Relaxed structures from a DFT study of Sb on As's site at the intrinsic stacking fault on (111) in GaAs (F-43m)

They can include metastable forms, forms that only their symmetry keeps from distorting, and reference structures, such as a clean host or a free molecule. Many lattices were held, and may come from another functional. Learned potentials proposed many of the starting structures, and made any amorphous part.

A periodic cell with the fault and a point defect at one site (95 As, 96 Ga and 1 Sb atoms), relaxed in r2SCAN:
192
Lattice="12.0318 -6.9465 0 0 13.8931 0 0 0 26.2312" pbc="T T T"
As 6.011 -3.471 2.431
As 10.026 -3.474 2.433
As 0.001 -0.001 2.434
As 4.012 0 2.433
As 8.022 -0.001 2.439
As 2.007 3.473 2.433
As 6.022 3.476 2.432
As 10.027 3.472 2.433
As 0 6.94 2.432
As 4.011 6.946 2.439
As 8.021 6.946 2.433
As 2.006 10.418 2.433
Ga 8.016 -4.628 3.242
Ga 2.007 -1.159 3.249
Ga 0.001 2.316 3.249
Ga 4.017 2.318 3.242
Ga 10.027 5.788 3.249
Ga 0.001 9.255 3.242
Ga 6.015 -1.157 3.254
Ga 10.027 -1.16 3.254
Ga 8.024 2.316 3.255
Ga 2.006 5.787 3.255
Ga 6.018 5.789 3.254
Ga 4.01 9.262 3.254
As 8.01 -4.625 5.693
As 2.007 -1.159 5.703
As 6.014 -1.156 5.711
As 10.026 -1.161 5.711
As 0.001 2.316 5.703
As 4.023 2.322 5.694
As 8.024 2.316 5.711
As 2.006 5.785 5.711
As 6.019 5.79 5.711
As 10.027 5.788 5.703
As 0 9.248 5.694
As 4.008 9.263 5.71
Ga 10.013 -5.781 6.501
Ga 4.009 -2.315 6.529
Ga 8.018 -2.316 6.526
Ga 2.02 1.165 6.5
Ga 6.019 1.16 6.526
Ga 10.028 1.154 6.526
Ga 0 4.628 6.529
Ga 4.014 4.632 6.526
Ga 8.024 4.632 6.529
Ga 2.005 8.101 6.526
Ga 6.014 8.106 6.526
Ga 0.001 11.561 6.5
As 10.009 -5.779 8.946
As 2.025 1.168 8.946
As 0.001 11.555 8.946
As 4.009 -2.314 8.986
As 8.018 -2.317 8.981
As 6.018 1.161 8.981
As 10.029 1.155 8.981
As 0 4.627 8.986
As 4.014 4.63 8.981
As 8.024 4.632 8.986
As 2.003 8.101 8.981
As 6.015 8.107 8.981
Ga 0.002 -0.001 9.669
Ga 6.014 -3.472 9.811
Ga 10.023 -3.475 9.806
Ga 4.013 0.003 9.806
Ga 8.022 0 9.802
Ga 2.01 3.472 9.806
Ga 6.02 3.475 9.811
Ga 10.03 3.47 9.806
Ga 0.001 6.942 9.811
Ga 4.011 6.947 9.802
Ga 8.021 6.95 9.806
Ga 2.004 10.417 9.806
As 6.01 -3.47 12.28
As 10.004 -3.443 12.277
Sb 0.001 -0.001 12.269
As 4.049 0.003 12.277
As 8.021 0 12.27
As 10.011 3.438 12.277
As 2.028 3.504 12.277
As 6.022 3.477 12.28
As 0 6.938 12.28
As 4.01 6.946 12.27
As 7.983 6.95 12.277
As 2.021 10.385 12.277
Ga 9.919 -5.728 13.146
Ga 4.006 -2.314 13.109
Ga 8.004 -2.299 13.105
Ga 10.02 1.134 13.105
Ga 2.112 1.219 13.146
Ga 6.038 1.164 13.106
Ga -0.001 4.625 13.11
Ga 4.026 4.648 13.105
Ga 8.025 4.633 13.11
Ga 2.011 8.081 13.105
Ga 5.992 8.109 13.105
Ga 0 11.453 13.146
As 10.006 -5.777 15.601
As 4.008 -2.313 15.577
As 8.018 -2.312 15.574
As 2.026 1.169 15.601
As 6.021 1.16 15.574
As 10.027 1.152 15.574
As 0 4.627 15.577
As 4.015 4.634 15.574
As 8.025 4.633 15.578
As 2.006 8.099 15.574
As 6.011 8.107 15.574
As 0.001 11.554 15.601
Ga 6.014 -3.471 16.395
Ga 10.021 -3.463 16.408
Ga 0.001 0 16.375
Ga 4.023 0 16.408
Ga 8.022 0.001 16.398
Ga 2.012 3.483 16.408
Ga 6.019 3.475 16.395
Ga 10.021 3.463 16.408
Ga 0.001 6.943 16.395
Ga 4.011 6.947 16.398
Ga 8.01 6.947 16.408
Ga 2.013 10.41 16.408
As 0 0 18.835
As 6.016 -3.473 18.85
As 10.026 -3.468 18.858
As 4.016 -0.002 18.858
As 8.022 0 18.852
As 2.006 3.478 18.859
As 6.016 3.473 18.851
As 10.023 3.469 18.858
As 0.001 6.947 18.85
As 4.011 6.947 18.852
As 8.016 6.945 18.858
As 2.01 10.416 18.858
Ga 8.021 -4.63 19.669
Ga 2.004 -1.157 19.663
Ga 6.02 -1.16 19.672
Ga 10.027 -1.153 19.673
Ga 0 2.313 19.663
Ga 4.012 2.316 19.669
Ga 8.018 2.314 19.673
Ga 2.006 5.793 19.673
Ga 6.012 5.786 19.673
Ga 10.028 5.79 19.663
Ga 0.001 9.261 19.669
Ga 4.015 9.26 19.673
As 8.021 -4.631 22.124
As 2.005 -1.158 22.119
As 6.018 -1.158 22.126
As 10.027 -1.156 22.126
As 0 2.314 22.119
As 4.011 2.315 22.124
As 8.02 2.314 22.126
As 2.006 5.79 22.126
As 6.015 5.788 22.126
As 10.027 5.789 22.119
As 0 9.261 22.124
As 4.012 9.261 22.126
Ga 10.027 -5.79 22.938
Ga 4.01 -2.315 22.937
Ga 8.022 -2.316 22.942
Ga 2.005 1.157 22.938
Ga 6.016 1.157 22.943
Ga 10.027 1.158 22.943
Ga 0.001 4.63 22.938
Ga 4.01 4.63 22.943
Ga 8.023 4.631 22.938
Ga 2.006 8.105 22.943
Ga 6.017 8.104 22.943
Ga 0 11.578 22.938
As 10.027 -5.789 25.393
As 4.009 -2.315 25.391
As 8.021 -2.316 25.396
As 2.006 1.157 25.393
As 6.017 1.157 25.397
As 10.027 1.157 25.397
As 0 4.629 25.392
As 4.011 4.631 25.397
As 8.023 4.631 25.392
As 2.006 8.103 25.397
As 6.016 8.104 25.396
As 0 11.577 25.393
Ga 6.014 -3.472 26.209
Ga 10.027 -3.474 26.21
Ga 0 0 26.21
Ga 4.011 0 26.21
Ga 8.022 0 26.215
Ga 2.006 3.473 26.21
Ga 6.019 3.474 26.209
Ga 10.027 3.473 26.211
Ga 0.001 6.943 26.209
Ga 4.011 6.946 26.215
Ga 8.022 6.946 26.21
Ga 2.006 10.42 26.21

A periodic cell with the fault and a point defect at one site (95 As, 96 Ga and 1 Sb atoms), relaxed in r2SCAN:
192
Lattice="12.0318 -6.9465 0 0 13.8931 0 0 0 26.2312" pbc="T T T"
As 6.016 -3.473 2.436
As 10.028 -3.474 2.44
As 0.001 0 2.437
As 4.011 0 2.437
As 8.022 0.001 2.436
As 2.006 3.473 2.437
As 6.016 3.473 2.44
As 10.028 3.473 2.436
As 0.001 6.946 2.436
As 4.012 6.946 2.436
As 8.023 6.947 2.436
As 2.006 10.42 2.441
Ga 8.021 -4.63 3.253
Ga 2.006 -1.156 3.255
Ga 6.017 -1.158 3.254
Ga 10.026 -1.157 3.253
Ga 0.002 2.315 3.255
Ga 4.011 2.315 3.255
Ga 8.024 2.317 3.253
Ga 2.006 5.789 3.254
Ga 6.018 5.79 3.253
Ga 10.028 5.789 3.254
Ga 0.001 9.26 3.253
Ga 4.012 9.261 3.253
As 8.019 -4.629 5.707
As 2.005 -1.158 5.709
As 6.016 -1.158 5.709
As 10.024 -1.157 5.707
As 0.001 2.315 5.709
As 4.011 2.315 5.709
As 8.025 2.317 5.707
As 2.006 5.788 5.709
As 6.019 5.791 5.707
As 10.027 5.789 5.709
As 0.001 9.258 5.707
As 4.011 9.259 5.707
Ga 10.024 -5.786 6.521
Ga 8.021 -2.315 6.527
Ga 12.029 -2.314 6.521
Ga 2.006 1.158 6.529
Ga 6.02 1.16 6.52
Ga 10.027 1.157 6.527
Ga 4.015 4.633 6.52
Ga 8.022 4.631 6.527
Ga 2.006 8.104 6.527
Ga 6.017 8.104 6.527
Ga 0.001 11.573 6.521
Ga 4.011 11.574 6.521
As 8.022 -2.317 8.982
As 12.025 -2.312 8.973
As 2.005 1.157 8.98
As 6.023 1.16 8.972
As 10.026 1.157 8.982
As 4.017 4.635 8.972
As 8.02 4.63 8.982
As 2.005 8.105 8.982
As 6.015 8.104 8.982
As 10.019 8.107 8.973
As -0.001 11.569 8.973
As 4.011 11.569 8.973
Ga 6.017 -3.474 9.804
Ga 10.027 -3.474 9.808
Ga 4.023 -0.007 9.78
Ga 8.023 -0.001 9.804
Ga 2.006 3.487 9.78
Ga 6.015 3.472 9.806
Ga 10.025 3.472 9.805
Ga 0 6.947 9.805
Ga 4.011 6.948 9.804
Ga 8.019 6.945 9.805
Ga 12.019 6.939 9.78
Ga 2.005 10.42 9.808
As 4.028 -0.011 12.239
As 2.005 3.494 12.239
As 12.013 6.936 12.238
As 6.017 -3.474 12.272
As 10.028 -3.475 12.277
As 8.023 -0.002 12.272
As 6.012 3.471 12.276
As 10.023 3.473 12.272
As 0 6.948 12.273
As 4.01 6.949 12.273
As 8.019 6.944 12.272
As 2.004 10.422 12.277
Ga 2.005 1.157 12.969
Ga 4.013 -2.315 13.1
Ga 8.022 -2.317 13.102
Ga 6.016 1.154 13.099
Ga 10.026 1.157 13.099
Ga 0.001 4.633 13.1
Ga 4.007 4.633 13.099
Ga 8.018 4.629 13.102
Ga 12.027 4.632 13.099
Ga 2.004 8.106 13.102
Ga 6.015 8.104 13.099
Ga 10.024 8.099 13.099
As 8.027 -2.319 15.57
As 12.017 -2.281 15.57
Sb 2.005 1.158 15.569
As 6.053 1.153 15.57
As 10.026 1.158 15.566
As 8.014 4.627 15.57
As 12.009 4.601 15.57
As 4.025 4.666 15.57
As 2.005 8.111 15.57
As 6.016 8.105 15.567
As 9.989 8.1 15.57
As 4.033 11.547 15.57
Ga 10.03 -3.475 16.393
Ga 4.118 -0.061 16.437
Ga 8.043 -0.007 16.393
Ga 12.027 0.023 16.394
Ga 6.012 3.471 16.393
Ga 10.009 3.458 16.393
Ga 2.006 3.597 16.437
Ga 7.999 6.939 16.393
Ga 11.924 6.884 16.437
Ga 4.015 6.97 16.393
Ga 2.005 10.425 16.393
Ga 6.034 10.405 16.394
As 10.026 -3.473 18.848
As 8.025 -0.003 18.85
As 6.016 3.474 18.847
As 10.021 3.472 18.85
As 8.017 6.943 18.85
As 4.009 6.952 18.85
As 2.005 10.419 18.848
As 6.021 -3.474 18.85
As 4.032 -0.013 18.879
As 2.005 3.498 18.879
As 12.01 6.934 18.879
As 0.001 6.952 18.85
Ga 12.028 -4.629 19.666
Ga 6.032 -1.166 19.691
Ga 10.03 -1.156 19.667
Ga 4.014 2.317 19.665
Ga 8.02 2.312 19.667
Ga 12.028 2.318 19.667
Ga 2.005 5.807 19.691
Ga 6.012 5.79 19.667
Ga 10.011 5.78 19.691
Ga 4.014 9.265 19.667
Ga 8.022 9.258 19.667
Ga 2.005 12.732 19.666
As 8.024 -4.633 22.124
As 2.006 -1.158 22.123
As 6.025 -1.163 22.14
As 10.029 -1.158 22.123
As 0 2.316 22.123
As 4.012 2.316 22.122
As 8.02 2.314 22.123
As 2.006 5.8 22.14
As 6.014 5.789 22.123
As 10.018 5.784 22.141
As 0 9.265 22.123
As 4.012 9.265 22.123
Ga 10.028 -5.789 22.944
Ga 4.012 -2.315 22.944
Ga 8.03 -2.32 22.949
Ga 2.006 1.158 22.939
Ga 6.016 1.158 22.943
Ga 10.027 1.158 22.94
Ga 0.001 4.632 22.943
Ga 4.011 4.631 22.943
Ga 8.014 4.627 22.949
Ga 2.006 8.114 22.949
Ga 6.017 8.105 22.94
Ga 0 11.578 22.944
As 10.028 -5.789 25.398
As 4.011 -2.316 25.398
As 8.026 -2.318 25.402
As 2.006 1.158 25.394
As 6.016 1.158 25.398
As 10.027 1.158 25.395
As 0.001 4.631 25.398
As 4.011 4.631 25.398
As 8.018 4.629 25.402
As 2.006 8.109 25.402
As 6.017 8.105 25.395
As 0.001 11.578 25.398
Ga 6.017 -3.473 26.213
Ga 10.03 -3.474 26.218
Ga 0.002 0 26.214
Ga 4.011 0.001 26.213
Ga 8.022 0 26.213
Ga 2.006 3.473 26.213
Ga 6.014 3.472 26.218
Ga 10.027 3.473 26.213
Ga 0.001 6.947 26.213
Ga 4.012 6.947 26.213
Ga 8.022 6.947 26.213
Ga 2.006 10.423 26.219

A periodic cell with the fault and a point defect at one site (95 As, 96 Ga and 1 Sb atoms), relaxed in r2SCAN:
192
Lattice="12.0318 -6.9465 0 0 13.8931 0 0 0 26.2312" pbc="T T T"
As 6.015 -3.473 2.436
As 10.016 -3.467 2.419
As 0 0 2.429
As 4.013 0 2.43
As 8.021 0.002 2.436
As 2.006 3.475 2.43
As 6.028 3.48 2.419
As 10.029 3.474 2.435
As 0 6.945 2.436
As 4.012 6.945 2.436
As 8.023 6.948 2.436
As 2.006 10.407 2.419
Ga 12.019 -4.622 3.228
Ga 4.026 2.324 3.228
Ga 2.006 12.719 3.228
Ga 8.021 -4.629 3.252
Ga 6.016 -1.157 3.253
Ga 10.025 -1.157 3.252
Ga 8.024 2.318 3.252
Ga 2.006 5.788 3.253
Ga 6.019 5.79 3.252
Ga 10.029 5.79 3.252
Ga 0.002 9.26 3.252
Ga 4.011 9.26 3.252
As 8.022 -4.631 5.709
As 12.013 -4.62 5.675
As 6.019 -1.159 5.71
As 10.027 -1.159 5.709
As 4.031 2.327 5.676
As 8.021 2.316 5.709
As 2.005 5.793 5.71
As 6.016 5.788 5.709
As 10.023 5.787 5.71
As 0.001 9.263 5.709
As 4.01 9.262 5.708
As 2.006 12.713 5.675
Ga 2.006 1.158 6.391
Ga 4.015 -2.314 6.527
Ga 8.025 -2.317 6.533
Ga 6.018 1.154 6.528
Ga 10.027 1.158 6.524
Ga 0.003 4.634 6.528
Ga 4.008 4.634 6.528
Ga 8.019 4.63 6.533
Ga 12.029 4.632 6.528
Ga 2.006 8.108 6.533
Ga 6.016 8.105 6.524
Ga 10.026 8.101 6.528
As 8.027 -2.319 8.989
As 12.014 -2.283 8.986
Sb 2.005 1.158 8.979
As 6.053 1.156 8.986
As 10.026 1.157 8.979
As 8.015 4.628 8.989
As 12.011 4.599 8.986
As 4.028 4.664 8.986
As 2.005 8.111 8.989
As 6.015 8.104 8.979
As 9.988 8.102 8.986
As 4.03 11.546 8.986
Ga 10.029 -3.476 9.818
Ga 8.043 -0.005 9.812
Ga 12.025 0.021 9.811
Ga 6.013 3.472 9.819
Ga 10.011 3.456 9.812
Ga 7.999 6.942 9.812
Ga 4.017 6.968 9.812
Ga 2.005 10.424 9.818
Ga 6.031 10.404 9.811
Ga 4.117 -0.061 9.852
Ga 2.005 3.596 9.852
Ga 11.925 6.885 9.852
As 10.029 -3.476 12.286
As 4.03 -0.012 12.307
As 8.025 -0.003 12.28
As 12.03 0.004 12.28
As 2.005 3.496 12.307
As 6.012 3.471 12.286
As 10.021 3.47 12.281
As 8.015 6.944 12.281
As 12.011 6.935 12.307
As 4.01 6.951 12.281
As 2.004 10.424 12.285
As 6.019 10.417 12.28
Ga 8.022 -2.318 13.107
Ga 12.024 -2.307 13.121
Ga 2.004 1.157 13.085
Ga 6.026 1.157 13.121
Ga 10.025 1.157 13.109
Ga 4.016 4.64 13.121
Ga 8.018 4.629 13.108
Ga 12.024 4.621 13.121
Ga 2.004 8.106 13.107
Ga 6.014 8.104 13.109
Ga 10.014 8.103 13.121
Ga 4.014 11.567 13.121
As 10.022 -5.786 15.584
As 8.019 -2.315 15.575
As 12.027 -2.313 15.584
As 2.005 1.158 15.559
As 6.02 1.16 15.584
As 10.026 1.158 15.576
As 4.015 4.634 15.584
As 8.022 4.632 15.576
As 2.005 8.103 15.575
As 6.016 8.104 15.576
As 0 11.573 15.584
As 4.01 11.573 15.583
Ga 6.017 -3.475 16.398
Ga 10.022 -3.471 16.401
Ga 0.002 0.001 16.39
Ga 4.009 0.001 16.389
Ga 8.024 0 16.398
Ga 2.005 3.472 16.389
Ga 6.02 3.476 16.4
Ga 10.025 3.472 16.398
Ga -0.001 6.949 16.398
Ga 4.011 6.949 16.398
Ga 8.019 6.946 16.398
Ga 2.005 10.416 16.401
As 0.001 0.001 18.844
As 4.009 0.001 18.844
As 2.005 3.472 18.844
As 6.017 -3.473 18.85
As 10.026 -3.472 18.853
As 8.022 0 18.851
As 6.017 3.474 18.853
As 10.026 3.473 18.851
As 0 6.948 18.851
As 4.011 6.948 18.851
As 8.02 6.947 18.851
As 2.005 10.419 18.853
Ga 8.021 -4.631 19.668
Ga 2.006 -1.156 19.663
Ga 6.015 -1.157 19.662
Ga 10.027 -1.157 19.668
Ga 0.001 2.315 19.664
Ga 4.01 2.316 19.664
Ga 8.022 2.316 19.668
Ga 2.005 5.788 19.662
Ga 6.016 5.79 19.668
Ga 10.028 5.79 19.662
Ga 0 9.262 19.668
Ga 4.012 9.262 19.668
As 8.021 -4.63 22.122
As 2.006 -1.157 22.119
As 6.015 -1.156 22.116
As 10.026 -1.157 22.122
As 0.001 2.316 22.119
As 4.011 2.316 22.119
As 8.023 2.316 22.122
As 2.006 5.787 22.117
As 6.017 5.79 22.122
As 10.029 5.79 22.117
As 0 9.262 22.122
As 4.011 9.262 22.122
Ga 10.028 -5.788 22.936
Ga 4.012 -2.315 22.936
Ga 8.019 -2.313 22.935
Ga 2.006 1.158 22.937
Ga 6.016 1.158 22.936
Ga 10.028 1.158 22.94
Ga 0.001 4.632 22.936
Ga 4.011 4.631 22.936
Ga 8.025 4.633 22.935
Ga 2.006 8.101 22.935
Ga 6.017 8.105 22.94
Ga 0.001 11.579 22.936
As 10.027 -5.788 25.39
As 4.011 -2.316 25.39
As 8.017 -2.312 25.389
As 2.007 1.158 25.392
As 6.017 1.159 25.39
As 10.027 1.158 25.395
As 0 4.632 25.39
As 4.012 4.632 25.39
As 8.027 4.634 25.389
As 2.006 8.099 25.389
As 6.017 8.105 25.395
As 0.001 11.577 25.39
Ga 6.016 -3.473 26.211
Ga 10.022 -3.47 26.198
Ga 0.001 0 26.207
Ga 4.013 0 26.207
Ga 8.021 0.002 26.211
Ga 2.006 3.475 26.207
Ga 6.022 3.477 26.198
Ga 10.029 3.474 26.211
Ga 0.001 6.946 26.211
Ga 4.012 6.946 26.211
Ga 8.023 6.948 26.211
Ga 2.006 10.414 26.198

A periodic cell with the fault and a point defect at one site (95 As, 96 Ga and 1 Sb atoms), relaxed in r2SCAN:
192
Lattice="12.0318 -6.9465 0 0 13.8931 0 0 0 26.2312" pbc="T T T"
As 6.021 -3.476 2.439
As 10.01 -3.439 2.438
Sb -0.001 0.001 2.437
As 4.048 -0.002 2.438
As 8.021 0.001 2.433
As 10.005 3.443 2.438
As 2.021 3.508 2.438
As 6.01 3.47 2.438
As 4.01 6.947 2.433
As 7.984 6.945 2.438
As 0 6.954 2.438
As 2.026 10.39 2.438
Ga 8.024 -4.632 3.261
Ga 2.112 -1.218 3.301
Ga 6.038 -1.163 3.259
Ga 10.022 -1.135 3.259
Ga 4.007 2.315 3.261
Ga 8.004 2.301 3.259
Ga 0 2.44 3.301
Ga 9.919 5.728 3.301
Ga 2.01 5.812 3.259
Ga 5.994 5.783 3.259
Ga 4.027 9.248 3.259
Ga 0 9.266 3.261
As 8.02 -4.629 5.716
As 2.027 -1.169 5.746
As 6.02 -1.16 5.717
As 10.027 -1.152 5.717
As 0 2.341 5.745
As 4.012 2.317 5.716
As 8.016 2.315 5.717
As 2.004 5.795 5.717
As 6.012 5.786 5.717
As 10.005 5.778 5.745
As 0 9.263 5.716
As 4.015 9.261 5.717
Ga 10.024 -5.785 6.532
Ga 8.025 -2.313 6.535
Ga 2.008 1.161 6.533
Ga 6.016 1.155 6.535
Ga 10.024 1.161 6.535
Ga 4.007 4.633 6.535
Ga 2.008 8.108 6.535
Ga 6.016 8.101 6.535
Ga 0 11.576 6.533
Ga 4.026 -2.323 6.557
Ga 8.006 4.624 6.557
Ga 0 4.65 6.557
As 10.026 -5.787 8.988
As 4.02 -2.319 9.005
As 8.023 -2.315 8.99
As 2.006 1.159 8.988
As 6.015 1.157 8.99
As 10.026 1.161 8.989
As 0 4.642 9.004
As 4.009 4.632 8.989
As 8.012 4.627 9.005
As 2.006 8.107 8.99
As 6.017 8.104 8.99
As 0 11.578 8.988
Ga 6.023 -3.477 9.821
Ga 10.027 -3.472 9.814
Ga 0 0.001 9.809
Ga 4.011 0.001 9.814
Ga 8.022 0.001 9.812
Ga 2.005 3.475 9.813
Ga 6.009 3.47 9.821
Ga 10.026 3.475 9.813
Ga 4.011 6.947 9.812
Ga 8.022 6.948 9.814
Ga 0 6.956 9.82
Ga 2.006 10.421 9.814
As 6.019 -3.475 12.285
As 10.026 -3.473 12.279
As 0 0.001 12.277
As 4.01 0.001 12.28
As 8.021 0.001 12.279
As 2.005 3.474 12.279
As 6.013 3.472 12.285
As 10.027 3.474 12.279
As 4.011 6.947 12.279
As 8.021 6.947 12.28
As 0 6.951 12.284
As 2.005 10.421 12.28
Ga 10.027 -5.789 13.104
Ga 4.011 -2.316 13.102
Ga 8.022 -2.314 13.107
Ga 2.004 1.158 13.104
Ga 6.015 1.156 13.107
Ga 10.025 1.159 13.106
Ga 0 4.632 13.102
Ga 4.009 4.632 13.107
Ga 8.02 4.631 13.102
Ga 2.006 8.106 13.106
Ga 6.016 8.103 13.107
Ga -0.001 11.579 13.104
As 10.027 -5.788 15.57
As 4.01 -2.314 15.567
As 8.022 -2.314 15.572
As 2.006 1.159 15.569
As 6.017 1.158 15.572
As 10.026 1.158 15.571
As 0.001 4.631 15.567
As 4.011 4.633 15.572
As 8.023 4.632 15.567
As 2.006 8.105 15.571
As 6.016 8.105 15.572
As 0 11.579 15.569
Ga 6.015 -3.471 16.387
Ga 10.028 -3.472 16.388
Ga 0.001 0.001 16.39
Ga 4.011 0.001 16.388
Ga 8.022 0.001 16.391
Ga 2.006 3.474 16.388
Ga 6.019 3.475 16.387
Ga 10.027 3.475 16.388
Ga 0.001 6.945 16.387
Ga 4.011 6.948 16.392
Ga 8.022 6.947 16.388
Ga 2.006 10.421 16.388
As 6.011 -3.47 18.84
As 10.026 -3.472 18.841
As 0 0.001 18.843
As 4.011 0.001 18.841
As 8.021 0.001 18.845
As 2.006 3.474 18.841
As 6.021 3.477 18.84
As 10.027 3.474 18.841
As 0 6.942 18.839
As 4.011 6.947 18.845
As 8.021 6.948 18.841
As 2.005 10.42 18.841
Ga 8.016 -4.627 19.65
Ga 0 9.257 19.65
Ga 2.006 -1.157 19.658
Ga 6.015 -1.156 19.661
Ga 10.026 -1.158 19.661
Ga 0 2.317 19.658
Ga 4.016 2.32 19.65
Ga 8.023 2.317 19.661
Ga 2.006 5.789 19.661
Ga 6.017 5.791 19.661
Ga 10.026 5.79 19.658
Ga 4.009 9.263 19.661
As 8.01 -4.624 22.102
As 2.006 -1.157 22.112
As 6.014 -1.156 22.117
As 10.025 -1.159 22.117
As 0 2.317 22.112
As 4.021 2.323 22.102
As 8.023 2.317 22.117
As 2.006 5.788 22.117
As 6.017 5.791 22.117
As 10.025 5.789 22.112
As 0 9.251 22.102
As 4.008 9.263 22.117
Ga 10.012 -5.78 22.912
Ga 4.01 -2.314 22.934
Ga 8.019 -2.314 22.934
Ga 2.019 1.167 22.912
Ga 6.017 1.16 22.934
Ga 10.027 1.157 22.934
Ga 0 4.631 22.934
Ga 4.013 4.633 22.934
Ga 8.022 4.633 22.934
Ga 2.004 8.103 22.934
Ga 6.014 8.107 22.934
Ga 0 11.563 22.911
As 10.006 -5.777 25.359
As 4.013 -2.316 25.391
As 8.02 -2.315 25.391
As 2.024 1.17 25.359
As 6.015 1.159 25.391
As 10.026 1.159 25.391
As -0.001 4.635 25.391
As 4.01 4.631 25.391
As 8.018 4.63 25.391
As 2.004 8.106 25.391
As 6.015 8.105 25.391
As 0 11.556 25.358
Ga 0 0.001 26.078
Ga 6.018 -3.474 26.214
Ga 10.029 -3.469 26.209
Ga 4.012 -0.002 26.21
Ga 8.021 0.001 26.207
Ga 2.002 3.477 26.21
Ga 6.013 3.473 26.213
Ga 10.022 3.475 26.21
Ga 4.01 6.947 26.207
Ga 8.02 6.944 26.21
Ga 0 6.951 26.213
Ga 2.009 10.422 26.21
